Relaxed structures from a DFT study of Ge on N's site in AlN (P63mc)

They can include metastable forms, forms that only their symmetry keeps from distorting, and reference structures, such as a clean host or a free molecule. Many lattices were held, and may come from another functional. Learned potentials proposed many of the starting structures, and made any amorphous part.

A supercell with the defect (80 Al, 1 Ge and 79 N atoms, charge +2, net moment 3 μB), relaxed in HSE06:
160
Lattice="-12.4285 0 0 6.2142 -5.3817 9.9579 -1.5536 13.4542 0" pbc="T T T"
Al -12.435 1.775 0.009
Al -6.216 1.795 0.017
Al -3.112 1.802 0.025
Al -4.662 4.479 0.004
Al -6.198 7.169 0.004
Al -3.124 7.17 0.004
Al -7.761 9.883 0.017
Al -4.662 9.87 0.008
Al -1.56 9.883 0.015
Al -12.424 12.562 0.011
Al -9.321 12.56 0.016
Al -6.21 12.564 0.013
Al -3.116 12.557 0.011
Al -10.875 6.279 1.66
N -10.874 4.421 1.793
N -9.268 7.209 1.793
N -0.054 7.209 1.792
N -10.872 -0.901 1.905
N -7.767 -0.902 1.911
N -4.656 -0.89 1.909
N -1.562 -0.898 1.905
N -9.316 1.782 1.898
N -6.215 1.795 1.913
N -3.109 1.8 1.917
N -0.002 1.783 1.905
N -7.774 4.487 1.9
N -4.661 4.481 1.906
N -1.547 4.488 1.901
N -6.21 7.175 1.897
N -3.112 7.176 1.897
N -10.875 9.857 1.897
N -7.763 9.873 1.909
N -4.661 9.87 1.905
N -1.557 9.872 1.905
Al -10.872 0.89 2.485
Al -7.761 0.891 2.492
Al -4.66 0.902 2.502
Al -1.563 0.893 2.491
Al -9.319 3.574 2.464
Al -6.215 3.585 2.495
Al -3.107 3.589 2.498
Al -0.002 3.576 2.467
Al -7.761 6.281 2.466
Al -4.661 6.274 2.478
Al -1.56 6.283 2.467
Al -9.316 8.977 2.47
Al -6.21 8.969 2.484
Al -3.11 8.972 2.484
Al -0.006 8.977 2.471
Al -10.875 11.657 2.491
Al -7.76 11.67 2.492
Al -4.665 11.662 2.499
Al -1.558 11.669 2.484
Ge 1.551 6.273 4.1
N -9.322 -1.8 4.39
N -6.196 -1.77 4.395
N -3.117 -1.795 4.402
N -0.01 -1.767 4.382
N -7.746 0.878 4.395
N -4.658 0.906 4.409
N -1.58 0.885 4.394
N 1.555 0.89 4.389
N -9.297 3.53 4.377
N -0.025 3.532 4.379
N -6.219 3.585 4.401
N -3.102 3.589 4.403
N -7.717 6.283 4.38
N -4.661 6.268 4.376
N -1.605 6.285 4.379
N -9.29 9.022 4.382
N -6.211 8.966 4.389
N -3.109 8.972 4.391
N -0.034 9.023 4.383
Al -7.765 -0.91 4.972
Al -4.652 -0.879 4.995
Al -1.566 -0.9 4.974
Al 1.554 -0.904 4.978
Al -9.293 1.73 4.972
Al -0.028 1.73 4.971
Al -6.208 1.791 4.991
Al -3.114 1.798 4.992
Al -7.768 4.481 4.983
Al -4.661 4.482 4.971
Al -1.553 4.484 4.984
Al -6.161 7.178 4.979
Al -3.161 7.181 4.979
Al -7.727 9.919 4.973
Al -4.663 9.868 4.978
Al -1.592 9.927 4.979
Al 1.553 9.875 4.992
Al 1.554 4.101 5.128
Al -9.002 7.366 5.128
Al -0.322 7.369 5.13
N -6.214 -3.596 6.87
N -3.106 -3.6 6.873
N 0.001 -3.587 6.877
N 3.106 -3.592 6.887
N -7.775 -0.906 6.867
N -4.659 -0.891 6.918
N -1.547 -0.904 6.868
N 1.553 -0.899 6.877
N -6.21 1.792 6.915
N -3.111 1.794 6.916
N 0.004 1.795 6.867
N 3.103 1.795 6.868
N -7.779 4.492 6.877
N -4.66 4.497 6.866
N -1.541 4.493 6.878
N 1.554 4.452 6.932
N -9.296 7.192 6.933
N -6.215 7.174 6.877
N -3.105 7.174 6.876
N -0.026 7.195 6.934
Al -6.231 -1.804 7.448
Al -3.088 -1.81 7.446
Al -7.783 0.88 7.446
Al -1.538 0.881 7.446
Al -6.212 3.61 7.443
Al -3.108 3.611 7.444
Al 0.002 -1.792 7.474
Al 3.102 -1.792 7.472
Al -4.66 0.898 7.491
Al 1.553 0.89 7.467
Al -0.027 3.57 7.51
Al 3.134 3.57 7.51
Al -7.743 6.267 7.513
Al -4.659 6.283 7.476
Al -1.578 6.268 7.515
Al 1.552 6.279 7.467
Al -6.212 8.969 7.472
Al -3.105 8.969 7.474
Al -0.001 9.005 7.518
Al 3.104 9.001 7.514
N -6.245 -1.821 9.339
N -3.076 -1.822 9.338
N -1.519 0.882 9.336
N 4.626 0.882 9.336
N -6.222 3.63 9.335
N -3.099 3.63 9.336
N -4.662 -4.484 9.37
N -1.544 -4.492 9.371
N 1.555 -4.476 9.395
N 4.651 -4.483 9.392
N 0.004 -1.799 9.371
N 3.102 -1.796 9.371
N 1.553 0.892 9.365
N -0.006 3.584 9.389
N 3.112 3.585 9.389
N -7.768 6.286 9.39
N -4.659 6.287 9.371
N -1.552 6.284 9.392
N 1.55 6.277 9.361
N -4.66 0.898 9.505
Al -4.659 -1.019 9.847
Al -6.317 1.855 9.847
Al -3.003 1.856 9.848
Al -3.095 -3.61 9.956
Al -1.543 -0.906 9.951
Al 4.65 -0.905 9.952
Al -4.661 4.498 9.951
